Relaxed crystal structures

Be3(AsO4)2·2H2O (C2/c), relaxed in r2SCAN+rVV10:
{"group": "C2/c", "cell": {"a": 16.12, "b": 4.619, "c": 9.808, "beta": 92.88}, "sites": [["Be", "4e", 0, 0.2072, 0.25], ["Be", "8f", 0.2469, 0.0616, 0.1609], ["H", "8f", 0.0656, 0.3773, 0.6905], ["H", "8f", 0.0955, 0.3484, 0.1041], ["As", "8f", 0.1534, 0.0615, 0.4051], ["O", "8f", 0.0493, 0.4361, 0.152], ["O", "8f", 0.0595, 0.0123, 0.8353], ["O", "8f", 0.1621, 0.0676, 0.0647], ["O", "8f", 0.1754, 0.4148, 0.4037], ["O", "8f", 0.2264, 0.0993, 0.8058]]}

H4Si6CO12 (R-3m), relaxed in r2SCAN+rVV10:
{"group": "R-3m", "cell": {"a": 13.536, "c": 14.936}, "sites": [["Si", "36i", 1.0001, 0.2304, 0.1029], ["O", "18h", 0.8997, 0.1003, 0.1182], ["O", "18g", 0.6489, 0, 0.5], ["O", "18h", 0.1199, 0.2398, 0.1277], ["O", "18f", 0, 0.2669, 0], ["C", "6c", 0, 0, 0.2982], ["H", "6c", 0, 0, 0.2255], ["H", "18h", 0.0438, 0.0876, 0.3226]]}

H4Si6CO12 (R-3m), relaxed in r2SCAN:
{"group": "R-3m", "cell": {"a": 13.572, "c": 14.905}, "sites": [["Si", "36i", 0.0001, 0.2297, 0.1035], ["O", "18h", 0.9001, 0.0999, 0.1194], ["O", "18g", 0.6483, 0, 0.5], ["O", "18h", 0.1198, 0.2396, 0.1287], ["O", "18f", 0, 0.265, 0], ["C", "6c", 0, 0, 0.3127], ["H", "6c", 0, 0, 0.2398], ["H", "18h", 0.0436, 0.0872, 0.3371]]}

C2H8B6O9 (P3121), relaxed in r2SCAN+rVV10:
{"group": "P3_121", "cell": {"a": 16.88, "c": 3.577}, "sites": [["B", "6c", 0.6318, 0.0812, 0.4263], ["B", "6c", 0.7208, 0.2303, 0.6785], ["B", "6c", 0.5671, 0.1771, 0.4957], ["O", "6c", 0.6434, 0.2381, 0.6927], ["O", "6c", 0.7132, 0.1487, 0.5719], ["O", "6c", 0.5607, 0.0978, 0.3642], ["O", "6c", 0.8044, 0.3032, 0.7547], ["O", "3a", 0.6248, 0, "1/3"], ["C", "3b", 0.3298, 0, "5/6"], ["C", "3b", 0.8187, 0, "5/6"], ["H", "6c", 0.3853, 0.037, 1.0312], ["H", "6c", 0.3168, 0.0481, 0.6806], ["H", "6c", 0.8772, 0.0428, 1.0098], ["H", "6c", 0.803, 0.043, 0.6575]]}

H22Si12C4O21 (R3), relaxed in r2SCAN+rVV10:
{"group": "R3", "cell": {"a": 14.816, "c": 14.862}, "sites": [["Si", "9b", 0.238, 0.1189, 0.1045], ["Si", "9b", 0.1197, 0.2401, 0.105], ["Si", "9b", 0.119, 0.2379, 0.8979], ["Si", "9b", 0.2402, 0.1197, 0.8972], ["O", "9b", 0.146, 0.1466, 0.1143], ["O", "9b", 0.1953, 0.0001, 0.1356], ["O", "9b", 0.1467, 0.146, 0.8881], ["O", "9b", 0.0002, 0.1955, 0.867], ["O", "9b", 0.2781, 0.135, 0.0014], ["O", "9b", 0.135, 0.2781, 0.0009], ["O", "9b", 0.3335, 0.1965, 0.1677], ["H", "9b", 0.1878, 0.3289, 0.1622], ["H", "9b", 0.3294, 0.1878, 0.8404], ["C", "9b", 0.1704, 0.1087, 0.6567], ["H", "9b", 0.2449, 0.111, 0.6606], ["H", "9b", 0.1164, 0.052, 0.7048], ["H", "9b", 0.1812, 0.1854, 0.6722], ["H", "9b", 0.1387, 0.086, 0.5891], ["C", "3a", 0, 0, 0.3085], ["H", "3a", 0, 0, 0.2354], ["H", "9b", -0.0167, 0.0594, 0.333]]}

H30Si14C6O25 (R-3), relaxed in r2SCAN+rVV10:
{"group": "R-3", "cell": {"a": 13.11, "c": 22.64}, "sites": [["Si", "6c", 0, 0, 0.0704], ["Si", "18f", 0.1829, -0.0109, 0.1507], ["Si", "18f", 0.2192, 0.2178, 0.2181], ["O", "3a", 0, 0, 0], ["O", "18f", 0.1058, -0.0192, 0.0933], ["O", "18f", 0.1886, 0.0887, 0.1947], ["O", "18f", 0.1357, 0.2581, 0.1846], ["O", "18f", 0.312, 0.0196, 0.1296], ["H", "18f", 0.1985, 0.2118, 0.2819], ["C", "18f", 0.3896, 0.3548, 0.3721], ["H", "18f", 0.2843, 0.0288, 0.3164], ["H", "18f", 0.3913, 0.1334, 0.2674], ["H", "18f", 0.4123, 0.3091, 0.3391], ["H", "18f", 0.3186, 0.291, 0.4]]}

H26Si14C5O25 (P1), relaxed in r2SCAN+rVV10:
{"group": "P1", "cell": {"a": 10.604, "b": 10.705, "c": 10.737, "alpha": 75.37, "beta": 75.85, "gamma": 76.06}, "sites": [["Si", "1a", 0.0704, 0.0704, 0.0704], ["Si", "1a", -0.0677, -0.0718, -0.0722], ["Si", "1a", 0.3347, -0.0422, 0.162], ["Si", "1a", 0.1635, 0.3354, -0.0426], ["Si", "1a", -0.0436, 0.1596, 0.3314], ["Si", "1a", -0.3342, 0.0411, -0.1639], ["Si", "1a", -0.1603, -0.3345, 0.0407], ["Si", "1a", 0.0453, -0.1606, -0.3336], ["Si", "1a", 0.4413, 0.2163, -0.0012], ["Si", "1a", 0.0006, 0.4368, 0.2149], ["Si", "1a", 0.2185, 0.0018, 0.4355], ["Si", "1a", -0.4403, -0.2165, 0], ["Si", "1a", 0.0008, -0.4368, -0.2173], ["Si", "1a", -0.2172, -0.0015, -0.4372], ["O", "1a", 0.0007, 0.0018, -0.0027], ["O", "1a", 0.1992, -0.0316, 0.1132], ["O", "1a", 0.113, 0.2009, -0.0288], ["O", "1a", -0.0331, 0.1094, 0.1987], ["O", "1a", -0.1982, 0.0271, -0.1148], ["O", "1a", -0.1076, -0.2019, 0.0301], ["O", "1a", 0.0357, -0.1131, -0.1995], ["O", "1a", 0.3852, 0.0959, 0.1059], ["O", "1a", 0.1092, 0.3874, 0.0932], ["O", "1a", 0.0952, 0.1055, 0.3813], ["O", "1a", -0.3876, -0.0957, -0.1094], ["O", "1a", -0.1054, -0.3835, -0.0965], ["O", "1a", -0.0941, -0.1048, -0.3823], ["O", "1a", 0.3232, 0.3085, -0.0732], ["O", "1a", -0.0731, 0.318, 0.3023], ["O", "1a", 0.3081, -0.0725, 0.3201], ["O", "1a", -0.32, -0.3064, 0.0697], ["O", "1a", 0.0749, -0.3191, -0.3073], ["O", "1a", -0.3076, 0.0729, -0.3221], ["O", "1a", 0.4431, -0.1615, 0.1123], ["O", "1a", 0.1116, 0.4428, -0.1626], ["O", "1a", -0.1639, 0.1083, 0.4402], ["O", "1a", -0.4405, 0.1609, -0.1122], ["O", "1a", -0.1109, -0.4436, 0.1607], ["O", "1a", 0.1651, -0.1079, -0.4419], ["H", "1a", 0.4895, 0.2932, 0.066], ["H", "1a", 0.0686, 0.4798, 0.2954], ["H", "1a", 0.2979, 0.0735, 0.4759], ["H", "1a", -0.4899, -0.2954, -0.0641], ["H", "1a", -0.0691, -0.4804, -0.2956], ["H", "1a", -0.2961, -0.0735, -0.478], ["C", "1a", 0.7653, 0.3356, 0.0116], ["C", "1a", 0.0153, 0.7601, 0.3425], ["C", "1a", 0.3293, 0.0125, 0.7696], ["C", "1a", -0.0202, -0.7607, -0.3394], ["C", "1a", -0.334, -0.0211, -0.7633], ["H", "1a", 0.757, 0.234, 0.0216], ["H", "1a", 0.018, 0.7529, 0.2425], ["H", "1a", 0.2344, 0.0493, 0.7388], ["H", "1a", -0.0244, -0.7547, -0.2387], ["H", "1a", -0.2324, -0.0399, -0.7493], ["H", "1a", 0.7201, 0.3675, 0.1037], ["H", "1a", 0.1108, 0.7142, 0.3696], ["H", "1a", 0.3697, 0.0951, 0.7747], ["H", "1a", -0.1159, -0.7158, -0.3668], ["H", "1a", -0.3752, -0.1101, -0.7232], ["H", "1a", 0.716, 0.3983, -0.0663], ["H", "1a", -0.0619, 0.7116, 0.4095], ["H", "1a", 0.3978, -0.042, 0.6995], ["H", "1a", 0.0561, -0.71, -0.4051], ["H", "1a", -0.3933, 0.0575, -0.7145], ["H", "1a", 0.8697, 0.342, -0.0132], ["H", "1a", -0.0064, 0.8636, 0.3478], ["H", "1a", 0.3143, -0.0526, 0.8657], ["H", "1a", 0.0037, -0.8637, -0.3467], ["H", "1a", -0.3344, 0.0088, -0.868]]}

H30Si14C6O25 (P1), relaxed in r2SCAN+rVV10:
{"group": "P1", "cell": {"a": 10.636, "b": 10.704, "c": 10.715, "alpha": 75.49, "beta": 75.74, "gamma": 75.87}, "sites": [["Si", "1a", 0.0704, 0.0704, 0.0704], ["Si", "1a", -0.0684, -0.0717, -0.0712], ["Si", "1a", 0.3342, -0.0413, 0.1624], ["Si", "1a", 0.1623, 0.3352, -0.0428], ["Si", "1a", -0.0442, 0.1601, 0.3319], ["Si", "1a", -0.3339, 0.0428, -0.162], ["Si", "1a", -0.1608, -0.3339, 0.0424], ["Si", "1a", 0.0424, -0.1615, -0.3339], ["Si", "1a", 0.4392, 0.2176, 0.0005], ["Si", "1a", -0.0005, 0.437, 0.216], ["Si", "1a", 0.2164, 0.0013, 0.4367], ["Si", "1a", -0.4393, -0.2153, -0.0001], ["Si", "1a", -0.0006, -0.4375, -0.2167], ["Si", "1a", -0.2188, 0.0003, -0.4364], ["O", "1a", 0.0021, 0.0005, -0.0026], ["O", "1a", 0.1993, -0.0308, 0.1134], ["O", "1a", 0.112, 0.2008, -0.0291], ["O", "1a", -0.0336, 0.1097, 0.1989], ["O", "1a", -0.1986, 0.0287, -0.1122], ["O", "1a", -0.1084, -0.2012, 0.0315], ["O", "1a", 0.0332, -0.1139, -0.1996], ["O", "1a", 0.3837, 0.097, 0.1075], ["O", "1a", 0.1075, 0.3877, 0.0933], ["O", "1a", 0.0945, 0.1062, 0.3814], ["O", "1a", -0.3861, -0.0943, -0.1087], ["O", "1a", -0.1055, -0.384, -0.0948], ["O", "1a", -0.0969, -0.1055, -0.3821], ["O", "1a", 0.3217, 0.308, -0.0731], ["O", "1a", -0.0744, 0.3186, 0.303], ["O", "1a", 0.3076, -0.0724, 0.3208], ["O", "1a", -0.3201, -0.3051, 0.071], ["O", "1a", 0.0723, -0.3199, -0.3079], ["O", "1a", -0.3068, 0.0754, -0.3204], ["O", "1a", 0.443, -0.1603, 0.1117], ["O", "1a", 0.1109, 0.4423, -0.1632], ["O", "1a", -0.164, 0.1089, 0.4409], ["O", "1a", -0.4409, 0.1622, -0.1095], ["O", "1a", -0.1116, -0.4425, 0.1629], ["O", "1a", 0.1618, -0.1091, -0.4426], ["H", "1a", 0.4845, 0.2961, 0.0684], ["H", "1a", 0.0681, 0.4787, 0.2969], ["H", "1a", 0.2944, 0.0718, 0.48], ["H", "1a", -0.487, -0.2942, -0.0657], ["H", "1a", -0.0715, -0.4816, -0.2937], ["H", "1a", -0.2996, -0.0695, -0.4772], ["C", "1a", 0.7618, 0.3361, 0.0186], ["C", "1a", 0.0149, 0.7604, 0.3417], ["C", "1a", 0.3305, 0.0073, 0.7724], ["C", "1a", -0.0166, -0.7618, -0.3389], ["C", "1a", -0.3367, -0.0143, -0.7611], ["H", "1a", 0.7552, 0.2349, 0.0241], ["H", "1a", 0.0208, 0.752, 0.2412], ["H", "1a", 0.2384, 0.05, 0.7375], ["H", "1a", -0.0286, -0.7529, -0.2374], ["H", "1a", -0.2346, -0.0388, -0.7483], ["H", "1a", 0.715, 0.3644, 0.1126], ["H", "1a", 0.1092, 0.7152, 0.3715], ["H", "1a", 0.3708, 0.0853, 0.7876], ["H", "1a", -0.1083, -0.7165, -0.3739], ["H", "1a", -0.3849, -0.0977, -0.7134], ["H", "1a", 0.7128, 0.4011, -0.0586], ["H", "1a", -0.0628, 0.712, 0.4073], ["H", "1a", 0.4012, -0.0431, 0.6999], ["H", "1a", 0.0632, -0.7138, -0.4003], ["H", "1a", -0.389, 0.0709, -0.7184], ["H", "1a", 0.8655, 0.3436, -0.0041], ["H", "1a", -0.0083, 0.8642, 0.3464], ["H", "1a", 0.3106, -0.063, 0.8644], ["H", "1a", 0.0078, -0.8657, -0.3433], ["H", "1a", -0.3378, 0.0089, -0.8657], ["C", "1a", 0.4832, 0.2646, 0.4794], ["H", "1a", 0.49, 0.1584, 0.5024], ["H", "1a", 0.4406, 0.3028, 0.5689], ["H", "1a", 0.4207, 0.3093, 0.407], ["H", "1a", 0.5816, 0.287, 0.4402]]}

H30Si14C6O25 (R-3), relaxed in r2SCAN:
{"group": "R-3", "cell": {"a": 13.118, "c": 23.275}, "sites": [["Si", "6c", 0, 0, 0.0686], ["Si", "18f", 0.1838, -0.0093, 0.1474], ["Si", "18f", 0.2162, 0.2157, 0.2145], ["O", "3a", 0, 0, 0], ["O", "18f", 0.1106, -0.0111, 0.0912], ["O", "18f", 0.1901, 0.0877, 0.1923], ["O", "18f", 0.1367, 0.2559, 0.1781], ["O", "18f", 0.3135, 0.0205, 0.1282], ["H", "18f", 0.1869, 0.2074, 0.2756], ["C", "18f", 0.3753, 0.3469, 0.3719], ["H", "18f", 0.2808, 0.0168, 0.3182], ["H", "18f", 0.3853, 0.1204, 0.2695], ["H", "18f", 0.3945, 0.2954, 0.3417], ["H", "18f", 0.3041, 0.2883, 0.4003]]}

H30Si14C6O25 (P321), relaxed in r2SCAN+rVV10:
{"group": "P321", "cell": {"a": 5.022, "c": 42.815}, "sites": [["Si", "2d", "1/3", "2/3", 0.0125], ["Si", "2d", "1/3", "2/3", 0.0873], ["Si", "2c", 0, 0, 0.1128], ["Si", "2d", "2/3", "1/3", 0.289], ["Si", "2c", 0, 0, 0.3145], ["Si", "2c", 0, 0, 0.3893], ["Si", "2d", "1/3", "2/3", 0.4148], ["O", "3e", 0.4091, 0, 0], ["O", "2d", "1/3", "2/3", 0.0499], ["O", "6g", 0.2579, 0.3336, 0.0999], ["O", "6g", 0.7425, 0.667, 0.3018], ["O", "2c", 0, 0, 0.3519], ["O", "6g", 0.2574, 0.333, 0.4019], ["H", "2c", 0, 0, 0.147], ["H", "2d", "2/3", "1/3", 0.2547], ["H", "2d", "1/3", "2/3", 0.449], ["C", "2d", "2/3", "1/3", 0.1687], ["C", "2d", "1/3", "2/3", 0.2334], ["C", "2d", "2/3", "1/3", 0.4701], ["H", "2d", "2/3", "1/3", 0.1433], ["H", "2d", "1/3", "2/3", 0.2588], ["H", "2d", "2/3", "1/3", 0.4447], ["H", "6g", 0.9028, 0.4484, 0.1772], ["H", "6g", 0.2129, 0.7826, 0.2249], ["H", "6g", 0.7861, 0.2167, 0.4786]]}

H30Si14C6O25 (P-6), relaxed in r2SCAN+rVV10:
{"group": "P-6", "cell": {"a": 10.174, "c": 10.779}, "sites": [["Si", "6l", 0.335, 0.111, 0.1483], ["Si", "6l", 0.2262, 0.3437, 0.1497], ["Si", "2i", "2/3", "1/3", 0.1502], ["O", "3j", 0.3416, 0.1053, 0], ["O", "3j", 0.2379, 0.3659, 0], ["O", "1e", "2/3", "1/3", 0], ["O", "6l", 0.2498, 0.2025, 0.1868], ["O", "6l", 0.2449, -0.0603, 0.1997], ["O", "6l", 0.5071, 0.1964, 0.2007], ["H", "6l", 0.3422, 0.4841, 0.2087], ["C", "3k", 0.1075, 0.4831, 0.5], ["C", "3k", 0.264, 0.2006, 0.5], ["H", "6l", 0.1771, 0.5041, 0.4176], ["H", "3k", 0.0609, 0.5587, 0.5], ["H", "3k", 1.0152, 0.366, 0.5], ["H", "6l", 0.3349, 0.2277, 0.4178], ["H", "3k", 0.2075, 0.2676, 0.5], ["H", "3k", 0.179, 0.0805, 0.5]]}
